Relaxed point defects in LiAlO2 (P41212)

Each is one defect in a periodic cell, named by the atoms that it adds and removes. Nearby atoms may have rearranged, and its site needn't be the most stable one. Unless it was free, the lattice is the bulk crystal's, which may come from another functional.

One O vacancy (Al32Li32O63), relaxed in r2SCAN:
127
Lattice="0 10.3211 -6.2438 10.3211 10.3211 -12.4875 0 -20.6421 0" pbc="T T T"
Al 9.41 -0.906 -15.612
Al 9.408 4.268 -15.619
Al 9.417 9.421 -15.619
Al 9.417 14.577 -15.609
O 9.26 0.855 -15.497
O 9.243 6.022 -15.481
O 9.263 11.176 -15.485
O 9.248 16.332 -15.474
O 8.817 -1.726 -14.18
O 8.808 3.443 -14.194
O 8.805 8.597 -14.193
O 8.814 13.75 -14.183
Al 8.673 1.685 -14.061
Al 8.637 6.843 -14.052
Li 6.767 8.712 -14.054
Al 8.65 11.994 -14.06
Al 8.645 -3.481 -14.047
Li 6.782 -1.618 -14.045
Li 6.784 3.538 -14.045
Li 6.786 13.853 -14.041
O 6.89 -3.655 -13.913
O 6.919 1.497 -13.909
O 6.884 6.667 -13.912
O 6.898 11.824 -13.917
O 9.566 1.105 -12.671
O 9.471 -4.085 -12.621
O 9.462 6.247 -12.622
O 9.471 11.39 -12.631
Li 9.358 -6.117 -12.494
Al 6.064 -4.253 -12.483
Li 9.404 -0.925 -12.493
Al 6.072 0.903 -12.489
Li 9.356 4.198 -12.489
Al 6.063 6.059 -12.483
Li 9.349 9.36 -12.493
Al 6.07 11.227 -12.49
O 6.23 -6.01 -12.354
O 6.224 -0.852 -12.361
O 6.238 9.471 -12.353
O 6.235 4.304 -12.345
O 6.679 -8.591 -11.061
O 6.663 -3.42 -11.057
O 6.676 1.719 -11.058
O 6.659 6.885 -11.053
Li 8.759 1.624 -10.954
Li 8.701 -8.697 -10.943
Al 6.836 -6.837 -10.928
Li 8.698 -3.524 -10.935
Al 6.828 -1.661 -10.926
Al 6.833 3.473 -10.918
Li 8.692 6.776 -10.922
Al 6.831 8.641 -10.926
O 8.591 -6.66 -10.802
O 8.585 -1.489 -10.805
O 8.587 3.657 -10.791
O 8.587 8.808 -10.793
O 6.013 -6.238 -9.498
O 5.994 -1.048 -9.505
O 5.992 4.051 -9.485
O 6.014 9.245 -9.495
Li 6.133 -9.364 -9.364
Al 4.258 -6.068 -9.365
Li 6.119 -4.199 -9.365
Al 4.237 -0.899 -9.355
Li 6.091 0.984 -9.352
Al 4.236 4.215 -9.35
Li 6.109 6.103 -9.359
Al 4.259 9.411 -9.362
O 4.096 -9.476 -9.226
O 4.091 -4.314 -9.231
O 4.005 0.847 -9.193
O 4.077 5.976 -9.219
O 3.656 -6.893 -7.938
O 3.661 -1.746 -7.931
O 3.572 3.395 -7.933
O 3.651 8.578 -7.939
Al 3.49 -8.647 -7.804
Li 1.621 -6.78 -7.81
Al 3.488 -3.496 -7.8
Li 1.628 -1.626 -7.807
Li 1.661 3.767 -7.81
Al 3.485 6.824 -7.801
Li 1.622 8.7 -7.813
O 1.735 -8.818 -7.68
O 1.732 -3.659 -7.676
Al 3.346 1.624 -7.734
O 1.728 6.645 -7.669
O 4.316 -9.242 -6.374
O 4.308 -4.103 -6.372
O 4.321 1.079 -6.361
O 4.308 6.227 -6.373
Al 0.902 -9.419 -6.26
Al 1.033 0.934 -6.337
Li 4.202 -11.285 -6.243
Li 4.201 -6.132 -6.239
Al 0.905 -4.254 -6.248
Li 4.199 -0.958 -6.239
Li 4.203 4.175 -6.242
Al 0.891 6.083 -6.231
O 1.073 -11.173 -6.117
O 1.07 -6.009 -6.116
O 1.098 -0.843 -6.124
O 1.062 4.33 -6.096
O 1.502 -13.743 -4.809
O 1.493 -8.59 -4.828
O 1.509 -3.427 -4.823
O 1.52 1.731 -4.824
Li 3.542 -13.864 -4.678
Al 1.675 -11.991 -4.686
Li 3.529 -8.709 -4.671
Al 1.669 -6.835 -4.69
Li 3.541 -3.557 -4.675
Al 1.682 -1.67 -4.693
Li 3.548 1.621 -4.676
Al 1.676 3.483 -4.684
O 3.422 -6.681 -4.551
O 3.427 -11.825 -4.548
O 3.438 -1.516 -4.544
O 3.431 3.659 -4.548
O 0.848 -11.384 -3.261
O 0.844 -6.225 -3.262
O 0.85 -1.085 -3.261
O 0.849 4.086 -3.256
Li 0.94 -9.394 -3.196
Li 0.962 -14.525 -3.12
Li 0.943 -4.168 -3.134
Li 0.967 0.957 -3.143
